Relaxed structures from a DFT study of C on O's site in Al2O3 (R-3c)

They can include metastable forms, forms that only their symmetry keeps from distorting, and reference structures, such as a clean host or a free molecule. Many lattices were held, and may come from another functional. Learned potentials proposed many of the starting structures, and made any amorphous part.

A supercell with the defect (32 Al, 1 C and 47 O atoms, charge -1, net moment 1 μB), relaxed in r2SCAN:
80
Lattice="4.7596 8.2438 0 9.5191 0 0 4.7596 -2.7479 -8.6642" pbc="T T T"
Al 9.542 -0.006 -8.436
Al 14.293 -0.001 -8.412
Al 11.901 4.119 -8.427
Al 16.66 4.109 -8.424
O 7.912 -0.122 -7.664
O 5.67 -1.421 -7.643
O 10.453 -1.382 -7.585
O 12.638 -0.118 -7.572
O 10.267 1.489 -7.598
O 15.018 1.491 -7.58
O 8.073 2.74 -7.589
O 12.824 2.745 -7.582
O 10.248 4.007 -7.589
O 15.007 4.013 -7.588
O 12.631 5.594 -7.581
O 17.385 5.599 -7.586
Al 7.207 1.319 -6.713
Al 11.906 1.374 -6.732
Al 9.513 5.497 -6.734
Al 14.283 5.488 -6.735
Al 7.131 -1.411 -6.278
Al 11.89 -1.377 -6.254
Al 9.537 2.765 -6.263
Al 14.306 2.729 -6.244
O 3.986 -1.528 -5.4
O 8.816 -1.505 -5.428
C 6.398 0.09 -5.415
O 11.163 0.11 -5.417
O 8.678 1.422 -5.42
O 13.328 1.386 -5.403
O 11.179 2.638 -5.419
O 6.413 2.728 -5.41
O 8.789 4.231 -5.416
O 13.552 4.226 -5.414
O 10.964 5.436 -5.43
O 15.735 5.503 -5.411
Al 4.731 -0.025 -4.554
Al 9.489 0.014 -4.586
Al 7.146 4.146 -4.567
Al 11.902 4.113 -4.576
Al 7.058 1.404 -4.116
Al 11.89 1.374 -4.096
Al 9.523 5.491 -4.096
Al 14.275 5.502 -4.098
O 12.616 5.39 -3.258
O 3.287 -0.004 -3.25
O 8.059 0.012 -3.25
O 5.457 1.296 -3.166
O 10.25 1.264 -3.241
O 7.854 2.867 -3.242
O 12.613 2.867 -3.246
O 5.673 4.14 -3.233
O 10.433 4.116 -3.245
O 7.865 5.382 -3.241
O 10.213 6.951 -3.188
O 15.002 6.985 -3.249
Al 9.507 2.744 -2.407
Al 4.743 2.765 -2.395
Al 7.135 6.87 -2.405
Al 11.891 6.882 -2.418
Al 4.762 0.009 -1.919
Al 9.518 0.001 -1.936
Al 7.137 4.12 -1.925
Al 11.889 4.126 -1.928
O 1.656 -0.117 -1.094
O 6.417 -0.118 -1.076
O 4.028 1.48 -1.084
O 8.785 1.487 -1.091
O 6.224 2.756 -1.062
O 10.971 2.75 -1.09
O 4.035 4.019 -1.103
O 8.789 4.01 -1.078
O 6.412 5.609 -1.084
O 11.174 5.603 -1.076
O 8.592 6.871 -1.072
O 13.359 6.868 -1.088
Al 2.386 1.38 -0.247
Al 7.148 1.367 -0.238
Al 4.759 5.493 -0.241
Al 9.521 5.495 -0.231

A supercell with the defect (32 Al, 1 C and 47 O atoms, charge -1, net moment 1 μB), relaxed in HSE06:
80
Lattice="4.7596 8.2438 0 9.5191 0 0 4.7596 -2.7479 -8.6642" pbc="T T T"
Al 9.542 -0.006 -8.435
Al 14.293 -0.001 -8.411
Al 11.901 4.119 -8.426
Al 16.66 4.109 -8.423
O 7.913 -0.123 -7.664
O 5.67 -1.42 -7.643
O 10.453 -1.383 -7.585
O 12.638 -0.118 -7.573
O 10.267 1.489 -7.598
O 15.018 1.492 -7.58
O 8.073 2.74 -7.589
O 12.824 2.745 -7.582
O 10.247 4.007 -7.589
O 15.007 4.013 -7.589
O 12.63 5.595 -7.58
O 17.385 5.599 -7.587
Al 7.209 1.32 -6.715
Al 11.906 1.375 -6.734
Al 9.512 5.497 -6.735
Al 14.283 5.488 -6.735
Al 7.132 -1.413 -6.276
Al 11.889 -1.377 -6.254
Al 9.538 2.766 -6.262
Al 14.307 2.728 -6.243
O 3.986 -1.529 -5.401
O 8.817 -1.506 -5.427
C 6.398 0.09 -5.415
O 11.163 0.11 -5.417
O 8.678 1.422 -5.421
O 13.327 1.386 -5.404
O 11.179 2.638 -5.419
O 6.413 2.727 -5.41
O 8.789 4.232 -5.416
O 13.553 4.226 -5.414
O 10.963 5.435 -5.429
O 15.735 5.503 -5.412
Al 4.729 -0.026 -4.555
Al 9.488 0.015 -4.587
Al 7.146 4.146 -4.569
Al 11.902 4.112 -4.577
Al 7.057 1.406 -4.114
Al 11.889 1.374 -4.095
Al 9.524 5.491 -4.095
Al 14.276 5.503 -4.097
O 3.287 -0.004 -3.251
O 12.616 5.39 -3.257
O 8.06 0.012 -3.25
O 5.456 1.296 -3.166
O 10.25 1.264 -3.241
O 7.854 2.867 -3.242
O 12.613 2.867 -3.246
O 5.673 4.14 -3.233
O 10.433 4.116 -3.244
O 7.865 5.382 -3.241
O 10.213 6.951 -3.189
O 15.003 6.985 -3.249
Al 9.507 2.743 -2.407
Al 4.743 2.765 -2.396
Al 7.135 6.87 -2.406
Al 11.891 6.882 -2.42
Al 4.762 0.009 -1.918
Al 9.518 0.001 -1.935
Al 7.137 4.12 -1.924
Al 11.888 4.126 -1.927
O 1.656 -0.117 -1.094
O 6.417 -0.118 -1.077
O 4.028 1.48 -1.083
O 8.785 1.488 -1.091
O 6.224 2.756 -1.062
O 10.97 2.751 -1.09
O 4.035 4.018 -1.103
O 8.789 4.01 -1.078
O 6.412 5.609 -1.084
O 11.174 5.604 -1.076
O 8.592 6.872 -1.073
O 13.359 6.868 -1.088
Al 2.386 1.381 -0.248
Al 7.149 1.367 -0.239
Al 4.759 5.493 -0.242
Al 9.521 5.495 -0.232

A supercell with the defect (32 Al, 1 C and 47 O atoms, charge -1, net moment 1 μB), relaxed in PBEsol:
80
Lattice="4.7596 8.2438 0 9.5191 0 0 4.7596 -2.7479 -8.6642" pbc="T T T"
Al 9.542 -0.005 -8.434
Al 14.294 -0.001 -8.409
Al 11.901 4.118 -8.424
Al 16.661 4.109 -8.422
O 7.91 -0.124 -7.663
O 5.671 -1.422 -7.645
O 10.453 -1.383 -7.586
O 12.637 -0.119 -7.572
O 10.266 1.49 -7.598
O 15.019 1.492 -7.579
O 8.074 2.74 -7.589
O 12.826 2.745 -7.582
O 10.246 4.007 -7.589
O 15.006 4.011 -7.589
O 12.63 5.596 -7.582
O 17.384 5.601 -7.586
Al 7.206 1.321 -6.714
Al 11.905 1.374 -6.734
Al 9.512 5.498 -6.736
Al 14.283 5.487 -6.738
Al 7.132 -1.409 -6.276
Al 11.889 -1.376 -6.253
Al 9.538 2.767 -6.262
Al 14.306 2.727 -6.242
O 3.986 -1.53 -5.399
O 8.817 -1.507 -5.428
C 6.399 0.091 -5.414
O 11.162 0.111 -5.417
O 8.676 1.424 -5.416
O 13.327 1.386 -5.402
O 11.18 2.636 -5.419
O 6.417 2.726 -5.415
O 8.79 4.233 -5.416
O 13.554 4.226 -5.414
O 10.963 5.435 -5.431
O 15.734 5.503 -5.412
Al 4.731 -0.024 -4.556
Al 9.487 0.013 -4.588
Al 7.147 4.147 -4.569
Al 11.902 4.112 -4.578
Al 7.061 1.404 -4.115
Al 11.889 1.374 -4.093
Al 9.524 5.492 -4.095
Al 14.276 5.501 -4.096
O 8.06 0.013 -3.25
O 12.616 5.389 -3.258
O 3.288 -0.004 -3.25
O 5.456 1.293 -3.167
O 10.249 1.262 -3.24
O 7.854 2.868 -3.242
O 12.613 2.868 -3.245
O 5.675 4.139 -3.234
O 10.434 4.116 -3.245
O 7.866 5.381 -3.24
O 10.211 6.951 -3.187
O 15.001 6.986 -3.25
Al 9.507 2.744 -2.409
Al 4.744 2.765 -2.397
Al 7.135 6.87 -2.407
Al 11.89 6.882 -2.422
Al 4.761 0.008 -1.917
Al 9.519 0.001 -1.932
Al 7.138 4.12 -1.923
Al 11.889 4.126 -1.926
O 1.657 -0.119 -1.093
O 6.417 -0.119 -1.076
O 4.029 1.482 -1.084
O 8.785 1.489 -1.091
O 10.97 2.75 -1.09
O 6.224 2.756 -1.063
O 4.036 4.018 -1.103
O 8.79 4.008 -1.077
O 6.412 5.61 -1.084
O 11.175 5.604 -1.076
O 8.591 6.871 -1.073
O 13.357 6.868 -1.089
Al 2.386 1.379 -0.25
Al 7.148 1.367 -0.24
Al 4.759 5.494 -0.243
Al 9.52 5.496 -0.234

A supercell with the defect (32 Al, 1 C and 47 O atoms, charge -1, net moment 1 μB), relaxed in RPBE:
80
Lattice="4.7596 8.2438 0 9.5191 0 0 4.7596 -2.7479 -8.6642" pbc="T T T"
Al 9.542 -0.005 -8.434
Al 14.293 0 -8.409
Al 11.901 4.118 -8.424
Al 16.66 4.108 -8.422
O 7.912 -0.12 -7.661
O 5.667 -1.42 -7.643
O 10.449 -1.383 -7.586
O 12.639 -0.116 -7.572
O 10.268 1.487 -7.597
O 15.021 1.488 -7.579
O 8.069 2.739 -7.588
O 12.822 2.745 -7.582
O 10.248 4.011 -7.589
O 15.007 4.015 -7.589
O 12.632 5.592 -7.581
O 17.386 5.597 -7.586
Al 7.205 1.32 -6.711
Al 11.905 1.374 -6.734
Al 9.513 5.499 -6.735
Al 14.282 5.488 -6.737
Al 7.131 -1.406 -6.275
Al 11.889 -1.376 -6.253
Al 9.537 2.766 -6.262
Al 14.306 2.727 -6.243
O 3.986 -1.525 -5.4
O 8.813 -1.502 -5.428
C 6.398 0.09 -5.414
O 11.16 0.108 -5.417
O 8.679 1.423 -5.416
O 13.332 1.385 -5.403
O 11.178 2.64 -5.419
O 6.414 2.728 -5.415
O 8.788 4.23 -5.416
O 13.552 4.223 -5.415
O 10.968 5.438 -5.43
O 15.738 5.503 -5.411
Al 4.735 -0.024 -4.557
Al 9.487 0.013 -4.587
Al 7.147 4.146 -4.568
Al 11.903 4.113 -4.577
Al 7.06 1.402 -4.118
Al 11.89 1.373 -4.093
Al 9.525 5.492 -4.096
Al 14.276 5.502 -4.097
O 3.285 -0.004 -3.25
O 8.056 0.013 -3.251
O 12.618 5.392 -3.258
O 5.459 1.296 -3.169
O 10.252 1.265 -3.24
O 7.855 2.863 -3.243
O 12.615 2.864 -3.245
O 5.671 4.139 -3.234
O 10.43 4.116 -3.245
O 7.868 5.384 -3.241
O 10.215 6.947 -3.189
O 15.003 6.982 -3.249
Al 9.506 2.743 -2.409
Al 4.744 2.765 -2.397
Al 7.135 6.87 -2.407
Al 11.891 6.882 -2.422
Al 4.762 0.008 -1.918
Al 9.519 0.001 -1.932
Al 7.138 4.12 -1.923
Al 11.889 4.125 -1.926
O 1.655 -0.115 -1.093
O 6.415 -0.116 -1.077
O 4.027 1.478 -1.084
O 8.783 1.485 -1.091
O 10.974 2.75 -1.089
O 6.228 2.756 -1.063
O 4.034 4.021 -1.103
O 8.788 4.012 -1.077
O 6.41 5.606 -1.084
O 11.173 5.601 -1.076
O 8.595 6.871 -1.073
O 13.362 6.868 -1.089
Al 2.386 1.38 -0.248
Al 7.148 1.367 -0.24
Al 4.759 5.493 -0.243
Al 9.521 5.496 -0.234
